Relaxed point defects in GaSb (F-43m)

Each is one defect in a periodic cell, named by the atoms that it adds and removes. Nearby atoms may have rearranged, and its site needn't be the most stable one. Unless it was free, the lattice is the bulk crystal's, which may come from another functional.

Ga in place of one Sb atom (Ga65Sb63, charge -2), relaxed in r2SCAN:
128
Lattice="-12.2638 0 12.2638 0 12.2638 12.2638 -12.2638 12.2638 0" pbc="T T T"
Ga -6.122 3.059 3.062
Ga -12.275 9.222 3.078
Ga -15.306 12.25 3.077
Sb -4.594 4.603 4.6
Sb -7.668 7.678 4.596
Sb -10.708 10.76 4.57
Sb -13.783 13.82 4.582
Ga -9.202 3.059 6.143
Ga -6.138 6.132 6.127
Ga -9.225 9.212 6.118
Ga -12.273 12.252 6.105
Ga -15.324 15.311 6.124
Sb -10.734 13.797 7.642
Sb -7.665 4.602 7.672
Sb -10.729 7.664 7.666
Sb -4.6 7.67 7.664
Sb -13.794 10.724 7.662
Sb -7.667 10.733 7.654
Sb -16.864 13.793 7.665
Sb -13.799 16.866 7.659
Ga -12.266 3.062 9.239
Ga -9.22 6.12 9.211
Ga -12.271 9.185 9.2
Ga -6.135 9.207 9.201
Ga -15.333 12.248 9.194
Ga -21.452 12.251 9.225
Ga -9.206 12.266 9.184
Ga -18.403 15.311 9.205
Ga -12.262 15.322 9.186
Ga -15.326 18.397 9.202
Sb -13.788 7.647 10.74
Sb -7.663 7.66 10.729
Sb -16.865 10.724 10.733
Sb -10.73 10.726 10.728
Sb -4.589 10.734 10.733
Sb -19.944 13.82 10.747
Sb -13.801 13.796 10.727
Sb -7.665 13.792 10.727
Sb -16.868 16.866 10.729
Sb -10.735 16.864 10.726
Sb -13.796 19.941 10.733
Sb -10.689 4.565 10.761
Ga -15.293 3.062 12.262
Ga -12.263 6.084 12.264
Ga -21.451 9.223 12.254
Ga -15.327 9.185 12.258
Ga -9.203 9.183 12.267
Ga -18.421 12.252 12.255
Ga -12.267 12.259 12.261
Ga -6.123 12.266 12.27
Ga -15.342 15.322 12.267
Ga -9.197 15.329 12.259
Ga -18.406 18.385 12.283
Ga -12.259 18.405 12.269
Ga -15.317 21.475 12.289
Ga -24.385 12.386 12.411
Ga -21.579 15.182 12.384
Sb -13.77 4.568 13.837
Sb -10.733 7.643 13.795
Sb -16.863 7.664 13.798
Sb -13.799 10.727 13.798
Sb -7.664 10.725 13.795
Sb -19.956 10.76 13.82
Ga -22.999 13.823 13.794
Sb -16.885 13.797 13.794
Sb -10.731 13.796 13.797
Sb -4.58 13.795 13.8
Sb -19.958 16.835 13.755
Sb -13.801 16.864 13.793
Sb -7.665 16.863 13.8
Sb -16.864 19.929 13.796
Sb -10.732 19.952 13.796
Sb -13.772 23.022 13.776
Ga -21.612 12.389 15.178
Ga -24.413 15.183 15.21
Ga -15.319 6.12 15.309
Ga -18.41 9.212 15.304
Ga -12.261 9.183 15.325
Ga -15.343 12.266 15.322
Ga -9.197 12.256 15.331
Ga -18.441 15.326 15.329
Ga -12.269 15.329 15.332
Ga -21.466 18.349 15.326
Ga -15.339 18.39 15.336
Ga -9.205 18.406 15.324
Ga -18.4 21.448 15.337
Sb -19.969 13.755 16.822
Sb -23.039 16.833 16.831
Sb -13.799 7.66 16.865
Sb -16.874 10.733 16.862
Sb -10.733 10.725 16.865
Sb -13.8 13.791 16.865
Sb -7.664 13.796 16.865
Sb -16.875 16.847 16.854
Sb -10.729 16.863 16.865
Sb -19.94 19.91 16.853
Sb -13.797 19.922 16.862
Sb -16.864 22.988 16.862
Ga -21.464 15.326 18.349
Ga -15.326 9.207 18.393
Ga -18.413 12.29 18.378
Ga -12.258 12.266 18.406
Ga -15.336 15.329 18.398
Ga -24.508 18.383 18.385
Ga -18.399 18.384 18.392
Ga -12.27 18.39 18.404
Ga -21.457 21.448 18.394
Ga -15.334 21.448 18.399
Ga -18.396 24.514 18.398
Sb -13.796 10.734 19.94
Sb -16.863 13.787 19.929
Sb -19.939 16.847 19.916
Sb -13.79 16.847 19.937
Sb -22.999 19.929 19.929
Sb -16.863 19.912 19.93
Sb -19.933 22.987 19.931
Sb -10.728 13.795 19.95
Ga -15.313 12.29 21.48
Ga -18.395 15.329 21.454
Ga -21.456 18.39 21.451
Ga -15.326 18.383 21.466
Ga -18.394 21.448 21.459
Ga -24.504 21.475 21.477
Sb -13.759 13.757 23.035
Sb -16.857 16.847 23.001
Sb -19.932 19.922 22.996
Sb -23.019 23.023 23.023
Ga -18.39 18.39 24.522
